Relaxed crystal structures

TiPd (Pmma), relaxed in r2SCAN:
{"group": "Pmma", "cell": {"a": 4.505, "b": 2.838, "c": 4.86}, "sites": [["Ti", "2e", 0.25, 0, 0.193], ["Pd", "2f", 0.25, 0.5, 0.6823]]}

PdCd (Pm-3m), relaxed in r2SCAN:
{"group": "Pm-3m", "cell": {"a": 3.236}, "sites": [["Pd", "1a", 0, 0, 0], ["Cd", "1b", 0.5, 0.5, 0.5]]}

PdIn (Pm-3m), relaxed in PBEsol:
{"group": "Pm-3m", "cell": {"a": 3.247}, "sites": [["Pd", "1a", 0, 0, 0], ["In", "1b", 0.5, 0.5, 0.5]]}
